Relaxed point defects in MgSe4Al2AsSb (P3m1)

Each is one defect in a periodic cell, named by the atoms that it adds and removes. Nearby atoms may have rearranged, and its site needn't be the most stable one. Unless it was free, the lattice is the bulk crystal's, which may come from another functional.

One interstitial H atom (Al14As7HMg7Sb7Se28, charge +1), loosely relaxed in r2SCAN+rVV10:
64
Lattice="-7.7385 6.7017 0 -9.6731 -3.3509 0 -1.9346 3.3509 17.6795" pbc="T T T"
Se -9.668 -1.15 1.415
Se -5.797 -1.167 1.387
Se -15.381 2.195 1.43
Se -7.859 2.235 1.414
Se -3.886 2.22 1.419
Se -9.664 5.548 1.399
Se -11.647 2.146 1.561
H -13.161 2.188 1.572
Al -9.664 -1.134 3.708
Al -5.8 -1.13 3.685
Al -15.469 2.235 3.743
Al -7.726 2.237 3.707
Al -3.856 2.22 3.711
Al -9.653 5.583 3.695
Al -11.584 2.226 3.924
Se -5.803 1.104 4.724
Se -1.929 1.108 4.748
Se -13.559 1.092 4.805
Se -9.629 1.089 4.799
Se -15.466 4.468 4.754
Se -11.598 4.51 4.784
Se -7.734 4.467 4.753
As -9.674 -1.183 7.946
As -11.616 2.179 7.935
As -7.739 2.177 7.944
As -3.879 2.168 7.942
As -13.549 5.533 7.943
As -9.677 5.531 7.95
As -5.818 5.53 7.941
Sb -11.592 -0.065 9.41
Sb -7.722 -0.065 9.423
Sb -13.53 3.286 9.415
Sb -9.66 3.282 9.414
Sb -5.786 3.287 9.421
Sb -11.593 6.634 9.427
Sb -7.723 6.635 9.435
Se -11.642 2.244 12.851
Se -7.749 2.239 12.859
Se -3.871 2.226 12.858
Se -17.408 5.57 12.87
Se -13.561 5.568 12.885
Se -9.693 5.57 12.891
Se -5.828 5.587 12.901
Al -9.704 1.12 13.864
Al -11.634 4.46 13.944
Al -7.763 4.462 13.944
Al -3.89 4.46 13.914
Al -13.556 7.815 13.884
Al -9.683 7.813 13.908
Al -15.49 4.465 13.96
Se -9.777 1.187 16.154
Se -3.877 4.423 16.203
Se -11.638 4.483 16.243
Se -7.744 4.453 16.235
Se -13.544 7.843 16.184
Se -9.623 7.835 16.201
Se -15.469 4.477 16.266
Mg -15.58 6.824 17.397
Mg -11.584 6.767 17.507
Mg -13.538 3.256 17.618
Mg -9.679 3.363 17.676
Mg -5.803 3.353 17.671
Mg -7.771 6.65 17.671
Mg -9.671 10.041 17.654

One interstitial H atom (Al14As7HMg7Sb7Se28, charge -1), loosely relaxed in r2SCAN+rVV10:
64
Lattice="-7.7385 6.7017 0 -9.6731 -3.3509 0 -1.9346 3.3509 17.6795" pbc="T T T"
Se -9.664 -1.106 1.418
Se -5.798 -1.098 1.424
Se -11.608 2.244 1.423
Se -7.74 2.242 1.426
Se -3.852 2.242 1.429
Se -15.47 2.252 1.428
Se -9.66 5.594 1.422
Al -9.658 -1.094 3.699
Al -5.788 -1.09 3.703
Al -15.464 2.261 3.705
Al -11.595 2.258 3.703
Al -7.723 2.259 3.703
Al -3.851 2.256 3.706
Al -9.653 5.609 3.702
Se -13.533 1.144 4.764
Se -9.664 1.14 4.759
Se -5.793 1.142 4.765
Se -1.92 1.14 4.765
Se -15.467 4.497 4.764
Se -11.595 4.495 4.761
Se -7.728 4.493 4.769
As -9.669 -1.137 8.017
As -11.602 2.217 7.992
As -7.731 2.215 7.991
As -3.865 2.21 7.984
As -13.541 5.566 7.993
As -9.669 5.564 8.019
As -5.8 5.568 8.019
Sb -11.597 -0.024 9.48
Sb -7.705 -0.019 9.489
Sb -13.505 3.33 9.486
Sb -9.642 3.308 9.487
Sb -5.772 3.307 9.482
Sb -11.593 6.68 9.486
Sb -7.715 6.675 9.504
Se -9.8 5.535 12.8
Se -5.676 5.523 12.799
Se -17.415 5.719 12.798
Se -11.605 2.232 12.91
Se -3.779 2.145 12.97
Se -7.698 2.366 12.971
Se -13.672 5.56 12.973
Al -9.614 1.204 13.927
Al -3.823 4.38 13.934
Al -11.722 4.487 13.924
Al -13.546 7.82 13.935
Al -15.805 4.285 13.982
Al -7.737 4.816 13.969
Al -9.406 7.664 13.965
H -7.725 6.703 14.235
Se -9.663 1.128 16.224
Se -11.59 4.485 16.22
Se -3.856 4.487 16.229
Se -13.532 7.837 16.242
Se -15.461 4.485 16.257
Se -7.723 4.475 16.254
Se -9.664 7.831 16.253
Mg -11.599 0.011 17.643
Mg -13.526 3.368 17.643
Mg -9.662 3.363 17.638
Mg -5.787 3.361 17.646
Mg -15.469 6.724 17.645
Mg -11.607 6.711 17.641
Mg -7.725 6.711 17.651
